Relaxed structures from a DFT study of SiH3N(CH3)2 adsorbed on Si/Ti-terminated C54-TiSi2(131) (axes a < b < c)

They can include metastable forms and reference structures, such as a clean host or a free molecule. Learned potentials proposed many of the starting structures, and made any amorphous part.

A slab (C2H9NSi49Ti24), relaxed in rev-vdW-DF2 with the first 36 atoms held:
85
Lattice="11.2998 0 0 -0.3276 9.7828 0 0 0 25" pbc="T T F"
Ti 2.534 0.134 6.02
Si -0.004 1.211 6
Si 8.731 2.317 6.04
Ti 6.192 3.394 6.02
Si 3.653 4.472 6
Si 1.088 5.578 6.04
Ti 9.849 6.655 6.02
Si 7.311 7.733 6
Si 4.746 8.839 6.04
Si 6.667 0.95 6.575
Si 4.103 2.057 6.615
Ti 1.564 3.134 6.596
Si 10.325 4.211 6.575
Si 7.76 5.317 6.615
Ti 5.221 6.395 6.596
Si 2.682 7.472 6.575
Si 0.117 8.578 6.615
Ti 8.879 9.656 6.596
Si 4.083 0.167 8.302
Si 1.518 1.274 8.342
Ti 10.279 2.351 8.322
Si 7.74 3.428 8.302
Si 5.175 4.535 8.342
Ti 2.636 5.612 8.322
Si 0.098 6.689 8.302
Si 8.832 7.796 8.342
Ti 6.294 8.873 8.322
Si 8.189 1.013 8.918
Ti 5.651 2.09 8.898
Si 3.112 3.168 8.878
Si 0.547 4.274 8.918
Ti 9.308 5.351 8.898
Si 6.769 6.428 8.878
Si 4.204 7.535 8.918
Ti 1.666 8.612 8.898
Si 10.427 9.69 8.878
Si 0.533 2.374 10.603
Si 9.284 3.478 10.618
Si 4.145 5.647 10.599
Si 7.823 8.916 10.615
Si 5.586 0.27 10.705
Ti 3.046 1.335 10.695
Ti 6.704 4.59 10.679
Si 1.599 6.794 10.694
Ti 10.36 7.859 10.665
Ti 9.739 1.028 11.205
Si 7.227 2.15 11.194
Ti 2.072 4.3 11.222
Si 10.874 5.416 11.184
Ti 5.739 7.56 11.21
Si 3.233 8.665 11.176
Si 4.6 3.279 11.341
Si 8.275 6.52 11.288
Si 0.632 9.767 11.274
Ti 10.818 3.499 12.832
Si 8.414 4.476 12.758
Ti 7.139 0.299 12.9
Si 4.698 1.302 12.944
Si 5.511 5.71 12.899
Ti 3.118 6.796 12.894
Si 0.65 7.798 12.971
Si 9.311 8.986 12.99
Si 2.043 2.479 13.055
Si 7.244 7.636 13.395
Ti 2.227 9.779 13.448
Si -0.018 1.038 13.485
Si 8.807 2.071 13.545
Ti 6.287 3.366 13.547
Si 1.037 5.378 13.487
Si 4.734 8.643 13.515
Ti 9.791 6.462 13.586
Si 3.543 4.388 13.677
H 4.644 3.675 14.629
Si 7.261 5.567 14.832
H 6.966 3.98 15.23
H 9.527 3.805 15.631
N 8.976 5.859 15.554
H 6.433 6.122 15.97
H 8.51 7.898 15.989
C 9.563 4.702 16.265
H 10.618 4.907 16.51
C 9.015 7.039 16.453
H 10.063 7.315 16.662
H 9.009 4.5 17.2
H 8.513 6.817 17.412

A slab (C2H9NSi49Ti24), relaxed in rev-vdW-DF2 with the first 36 atoms held:
85
Lattice="11.2998 0 0 -0.3276 9.7828 0 0 0 25" pbc="T T F"
Ti 2.534 0.134 6.02
Si -0.004 1.211 6
Si 8.731 2.317 6.04
Ti 6.192 3.394 6.02
Si 3.653 4.472 6
Si 1.088 5.578 6.04
Ti 9.849 6.655 6.02
Si 7.311 7.733 6
Si 4.746 8.839 6.04
Si 6.667 0.95 6.575
Si 4.103 2.057 6.615
Ti 1.564 3.134 6.596
Si 10.325 4.211 6.575
Si 7.76 5.317 6.615
Ti 5.221 6.395 6.596
Si 2.682 7.472 6.575
Si 0.117 8.578 6.615
Ti 8.879 9.656 6.596
Si 4.083 0.167 8.302
Si 1.518 1.274 8.342
Ti 10.279 2.351 8.322
Si 7.74 3.428 8.302
Si 5.175 4.535 8.342
Ti 2.636 5.612 8.322
Si 0.098 6.689 8.302
Si 8.832 7.796 8.342
Ti 6.294 8.873 8.322
Si 8.189 1.013 8.918
Ti 5.651 2.09 8.898
Si 3.112 3.168 8.878
Si 0.547 4.274 8.918
Ti 9.308 5.351 8.898
Si 6.769 6.428 8.878
Si 4.204 7.535 8.918
Ti 1.666 8.612 8.898
Si 10.427 9.69 8.878
Si 0.515 2.39 10.644
Si 4.173 5.655 10.618
Si 7.844 8.912 10.622
Si 5.599 0.253 10.678
Ti 3.056 1.325 10.664
Si 9.252 3.523 10.702
Ti 6.695 4.602 10.675
Si 1.622 6.768 10.673
Ti 10.365 7.845 10.671
Si 7.217 2.152 11.168
Ti 2.104 4.293 11.173
Si 10.876 5.404 11.191
Ti 5.746 7.564 11.189
Si 3.245 8.664 11.172
Ti 9.729 1.037 11.29
Si 4.607 3.262 11.264
Si 8.28 6.522 11.27
Si 0.639 9.766 11.262
Ti 7.127 0.266 12.878
Si 4.676 1.278 12.889
Ti 3.154 6.8 12.879
Si 0.7 7.779 12.886
Si 2.014 2.486 12.963
Ti 10.774 3.54 12.958
Si 8.267 4.615 12.958
Si 5.633 5.751 12.979
Si 9.288 8.938 12.996
Si 0.105 0.967 13.435
Si 8.563 2.219 13.41
Ti 6.166 3.283 13.435
Si 1.192 5.324 13.436
Ti 2.231 9.773 13.434
Si 3.635 4.311 13.473
Si 7.217 7.59 13.469
Si 4.762 8.627 13.525
Ti 9.897 6.48 13.567
H 10.764 2.872 14.649
Si 10.404 4.388 15.437
N 10.027 6.248 15.689
H 0.79 6.752 15.887
H 7.942 5.923 15.983
H 9.17 3.84 16.103
H 10.948 8.061 16.31
H 0.236 4.257 16.414
C -0.172 6.975 16.366
C 8.775 6.464 16.45
H 8.53 7.538 16.465
H -0.113 6.672 17.427
H 8.892 6.109 17.491

A slab (C2H9NSi49Ti24), relaxed in rev-vdW-DF2 with the first 36 atoms held:
85
Lattice="11.2998 0 0 -0.3276 9.7828 0 0 0 25" pbc="T T F"
Ti 2.534 0.134 6.02
Si -0.004 1.211 6
Si 8.731 2.317 6.04
Ti 6.192 3.394 6.02
Si 3.653 4.472 6
Si 1.088 5.578 6.04
Ti 9.849 6.655 6.02
Si 7.311 7.733 6
Si 4.746 8.839 6.04
Si 6.667 0.95 6.575
Si 4.103 2.057 6.615
Ti 1.564 3.134 6.596
Si 10.325 4.211 6.575
Si 7.76 5.317 6.615
Ti 5.221 6.395 6.596
Si 2.682 7.472 6.575
Si 0.117 8.578 6.615
Ti 8.879 9.656 6.596
Si 4.083 0.167 8.302
Si 1.518 1.274 8.342
Ti 10.279 2.351 8.322
Si 7.74 3.428 8.302
Si 5.175 4.535 8.342
Ti 2.636 5.612 8.322
Si 0.098 6.689 8.302
Si 8.832 7.796 8.342
Ti 6.294 8.873 8.322
Si 8.189 1.013 8.918
Ti 5.651 2.09 8.898
Si 3.112 3.168 8.878
Si 0.547 4.274 8.918
Ti 9.308 5.351 8.898
Si 6.769 6.428 8.878
Si 4.204 7.535 8.918
Ti 1.666 8.612 8.898
Si 10.427 9.69 8.878
Si 0.529 2.39 10.622
Si 4.172 5.651 10.644
Si 7.831 8.916 10.618
Si 5.608 0.246 10.673
Ti 3.05 1.323 10.67
Si 9.257 3.514 10.677
Ti 6.713 4.586 10.664
Si 1.61 6.784 10.702
Ti 10.353 7.863 10.675
Ti 9.731 1.043 11.19
Si 7.23 2.142 11.172
Si 10.874 5.413 11.168
Ti 5.762 7.554 11.172
Si 3.234 8.665 11.191
Si 0.965 0 11.269
Si 4.623 3.245 11.263
Ti 2.087 4.298 11.291
Si 8.264 6.523 11.264
Ti 7.14 0.278 12.879
Si 4.686 1.257 12.885
Ti 10.785 3.527 12.878
Si 8.334 4.539 12.889
Si 1.974 2.415 12.995
Si 5.671 5.747 12.963
Ti 3.131 6.802 12.959
Si 0.624 7.876 12.959
Si 9.291 9.012 12.979
Ti 6.216 3.251 13.434
Si 3.763 4.228 13.436
Si 0.92 5.48 13.409
Ti 9.823 6.544 13.435
Si 4.851 8.583 13.437
Si 11.201 1.069 13.47
Si 8.747 2.105 13.525
Si 7.293 7.572 13.473
Ti 2.256 9.74 13.567
H 3.118 6.136 14.652
Si 2.763 7.651 15.438
N 2.393 9.512 15.688
H 4.786 0.225 15.885
H 0.307 9.197 15.989
H 1.527 7.108 16.105
H 3.65 1.541 16.301
C 3.824 0.454 16.363
H 3.895 7.519 16.415
H 1.23 1.028 16.465
C 1.143 9.735 16.453
H 3.882 0.156 17.425
H 1.261 9.382 17.493

A slab (C2H9NSi49Ti24), relaxed in rev-vdW-DF2 with the first 36 atoms held:
85
Lattice="11.2998 0 0 -0.3276 9.7828 0 0 0 25" pbc="T T F"
Ti 2.534 0.134 6.02
Si -0.004 1.211 6
Si 8.731 2.317 6.04
Ti 6.192 3.394 6.02
Si 3.653 4.472 6
Si 1.088 5.578 6.04
Ti 9.849 6.655 6.02
Si 7.311 7.733 6
Si 4.746 8.839 6.04
Si 6.667 0.95 6.575
Si 4.103 2.057 6.615
Ti 1.564 3.134 6.596
Si 10.325 4.211 6.575
Si 7.76 5.317 6.615
Ti 5.221 6.395 6.596
Si 2.682 7.472 6.575
Si 0.117 8.578 6.615
Ti 8.879 9.656 6.596
Si 4.083 0.167 8.302
Si 1.518 1.274 8.342
Ti 10.279 2.351 8.322
Si 7.74 3.428 8.302
Si 5.175 4.535 8.342
Ti 2.636 5.612 8.322
Si 0.098 6.689 8.302
Si 8.832 7.796 8.342
Ti 6.294 8.873 8.322
Si 8.189 1.013 8.918
Ti 5.651 2.09 8.898
Si 3.112 3.168 8.878
Si 0.547 4.274 8.918
Ti 9.308 5.351 8.898
Si 6.769 6.428 8.878
Si 4.204 7.535 8.918
Ti 1.666 8.612 8.898
Si 10.427 9.69 8.878
Si 0.521 2.396 10.625
Si 4.186 5.66 10.636
Ti 10.347 7.841 10.633
Si 7.826 8.903 10.602
Si 5.598 0.262 10.701
Ti 3.045 1.326 10.693
Si 9.266 3.516 10.674
Ti 6.715 4.58 10.655
Si 1.597 6.769 10.674
Ti 9.724 1.045 11.191
Si 7.227 2.146 11.178
Si 10.874 5.413 11.185
Si 3.214 8.658 11.152
Si 0.598 9.779 11.236
Si 4.619 3.265 11.277
Ti 2.087 4.308 11.254
Si 8.259 6.519 11.278
Ti 5.738 7.581 11.296
Ti 7.18 0.284 12.857
Ti 10.798 3.546 12.888
Si 8.339 4.527 12.879
Si 5.706 5.69 12.947
Ti 3.147 6.829 12.945
Si 0.621 7.823 12.909
Si 9.312 8.988 12.92
Si 4.677 1.286 13.004
Si 1.984 2.461 12.976
Si 11.242 1.055 13.446
Ti 9.843 6.515 13.438
Ti 2.18 9.757 13.401
Si 8.766 2.107 13.537
Ti 6.224 3.255 13.453
Si 3.708 4.259 13.45
Si 1.012 5.454 13.507
Si 7.39 7.586 13.489
Si 4.789 8.741 13.607
H 3.486 6.536 14.727
Si 2.871 8.013 15.201
H 2.308 9.553 15.28
N 4.617 8.544 15.638
H 5.323 6.542 15.772
H 4.537 0.833 15.897
C 5.424 7.498 16.303
H 6.487 7.787 16.306
C 5.124 0.035 16.37
H 6.19 0.317 16.358
H 2.217 7.54 16.469
H 5.075 7.375 17.343
H 4.464 9.695 17.415

A slab (C2H9NSi49Ti24), relaxed in rev-vdW-DF2 with the first 36 atoms held:
85
Lattice="11.2998 0 0 -0.3276 9.7828 0 0 0 25" pbc="T T F"
Ti 2.534 0.134 6.02
Si -0.004 1.211 6
Si 8.731 2.317 6.04
Ti 6.192 3.394 6.02
Si 3.653 4.472 6
Si 1.088 5.578 6.04
Ti 9.849 6.655 6.02
Si 7.311 7.733 6
Si 4.746 8.839 6.04
Si 6.667 0.95 6.575
Si 4.103 2.057 6.615
Ti 1.564 3.134 6.596
Si 10.325 4.211 6.575
Si 7.76 5.317 6.615
Ti 5.221 6.395 6.596
Si 2.682 7.472 6.575
Si 0.117 8.578 6.615
Ti 8.879 9.656 6.596
Si 4.083 0.167 8.302
Si 1.518 1.274 8.342
Ti 10.279 2.351 8.322
Si 7.74 3.428 8.302
Si 5.175 4.535 8.342
Ti 2.636 5.612 8.322
Si 0.098 6.689 8.302
Si 8.832 7.796 8.342
Ti 6.294 8.873 8.322
Si 8.189 1.013 8.918
Ti 5.651 2.09 8.898
Si 3.112 3.168 8.878
Si 0.547 4.274 8.918
Ti 9.308 5.351 8.898
Si 6.769 6.428 8.878
Si 4.204 7.535 8.918
Ti 1.666 8.612 8.898
Si 10.427 9.69 8.878
Ti 3.038 1.332 10.632
Si 0.514 2.386 10.625
Si 4.167 5.66 10.616
Si 5.6 0.224 10.651
Si 9.244 3.507 10.691
Ti 6.702 4.587 10.676
Si 1.602 6.778 10.687
Ti 10.37 7.848 10.676
Si 7.829 8.907 10.664
Ti 9.748 1.026 11.188
Si 7.196 2.13 11.184
Si 4.601 3.278 11.245
Ti 2.078 4.305 11.188
Si 10.876 5.401 11.177
Ti 5.752 7.54 11.24
Si 3.21 8.67 11.18
Si 0.963 0.004 11.303
Si 8.273 6.509 11.285
Si 4.638 1.309 12.718
Ti 10.791 3.544 12.888
Ti 3.147 6.792 12.882
Si 0.71 7.83 12.931
Ti 7.082 0.29 13.012
Si 1.977 2.461 12.967
Si 8.302 4.552 12.957
Si 5.627 5.696 12.999
Si 9.351 8.993 12.98
Si 8.759 2.128 13.383
Si 3.564 4.309 13.421
Ti 9.879 6.519 13.443
Ti 2.628 0.028 13.533
Si 11.252 1.074 13.518
Si 1.109 5.372 13.533
Si 7.37 7.523 13.459
Si 4.714 8.621 13.456
Ti 6.163 3.215 13.582
H 7.353 0.465 14.822
H 4.062 0.701 15.084
Si 5.698 0.665 15.193
N 5.882 2.472 15.657
H 3.788 2.794 15.878
H 7.987 2.279 15.999
C 4.719 2.986 16.423
C 7.1 2.717 16.475
H 5.479 9.753 16.528
H 7.262 3.802 16.59
H 4.82 4.073 16.574
H 4.669 2.494 17.412
H 6.981 2.271 17.479
